Relaxed crystal structures

SrLu2O4 (P2/m), relaxed in r2SCAN:
{"group": "P2/m", "cell": {"a": 5.655, "b": 3.391, "c": 6.134, "beta": 106.65}, "sites": [["Lu", "1a", 0, 0, 0], ["Lu", "1e", 0.5, 0.5, 0], ["Sr", "1f", 0, 0.5, 0.5], ["O", "2m", 0.263, 0, 0.7954], ["O", "2n", 0.7832, 0.5, 0.812]]}

Lu3CuO5 (R3m), relaxed in r2SCAN:
{"group": "R3m", "cell": {"a": 3.527, "c": 34.584}, "sites": [["Cu", "3a", 0, 0, 0], ["Lu", "3a", 0, 0, 0.4159], ["Lu", "3a", 0, 0, 0.8371], ["Lu", "3a", 0, 0, 0.588], ["O", "3a", 0, 0, 0.0517], ["O", "3a", 0, 0, 0.7748], ["O", "3a", 0, 0, 0.4943], ["O", "3a", 0, 0, 0.2213], ["O", "3a", 0, 0, 0.9471]]}
